Relaxed structures from a DFT study of these cases:
- solid Fe(C6H5O)(C5H5) (C6H5O has SMILES [O-]C=C1C=CC=C1); molecular crystal, 4 formula units per primitive cell
- gaseous Fe(C6H5O)(C5H5) (C6H5O has SMILES [O-]C=C1C=CC=C1); 4 formula units per primitive cell

They can include metastable forms, forms that only their symmetry keeps from distorting, and reference structures, such as a clean host or a free molecule. Many lattices were held, and may come from another functional.

The crystal (Fe(C6H5O)(C5H5)), relaxed in rev-vdW-DF2 with the lattice free:
{"group": "P2_12_12_1", "cell": {"a": 7.637, "b": 10.176, "c": 10.927}, "sites": [["C", "4a", 0.0056, 0.3528, 0.3749], ["C", "4a", 0.0111, 0.0897, 0.7396], ["C", "4a", 0.0266, 0.3417, 0.2455], ["C", "4a", 0.0689, 0.021, 0.6324], ["C", "4a", 0.0917, 0.74, 0.297], ["C", "4a", 0.105, 0.0376, 0.8423], ["C", "4a", 0.124, 0.7143, 0.4256], ["C", "4a", 0.1261, 0.7604, 0.0872], ["C", "4a", 0.1879, 0.691, 0.1926], ["C", "4a", 0.199, 0.9274, 0.6691], ["C", "4a", 0.2221, 0.938, 0.799], ["Fe", "4a", 0.2254, 0.8871, 0.2155], ["H", "4a", 0.0222, 0.0373, 0.5395], ["H", "4a", 0.0442, 0.7768, 0.4887], ["H", "4a", 0.075, 0.4221, 0.4335], ["H", "4a", 0.0839, 0.6694, 0.7572], ["H", "4a", 0.0933, 0.0706, 0.9365], ["H", "4a", 0.1147, 0.3981, 0.1872], ["H", "4a", 0.1744, 0.7479, 0.9942], ["H", "4a", 0.1845, 0.1174, 0.3537], ["H", "4a", 0.2092, 0.383, 0.6955], ["H", "4a", 0.2302, 0.1396, 0.1096], ["O", "4a", 0.2273, 0.6316, 0.4672]]}

A free molecule (11 C, 1 Fe, 10 H and 1 O atoms), relaxed in rev-vdW-DF2:
23
pbc="F F F"
H 1.434 1.759 2.301
H -2.428 -1.011 0.984
H -0.154 -1.039 2.443
H -1.84 -1.92 -1.506
H 1.849 -1.974 0.869
H 0.805 -2.512 -1.577
H 1.462 0.485 -2.535
H -1.189 1.021 -2.509
H 2.467 1.075 -0.083
H -1.839 1.949 -0.031
O -0.506 2.353 2.54
C 0.427 1.955 1.847
C -1.456 -1.356 0.64
C -0.252 -1.377 1.413
C -1.143 -1.834 -0.675
C 0.807 -1.861 0.579
C 0.255 -2.146 -0.712
C 0.904 0.893 -1.695
C -0.502 1.18 -1.681
C 1.434 1.196 -0.404
C -0.851 1.664 -0.384
C 0.349 1.689 0.414
Fe -0.032 -0.188 -0.236
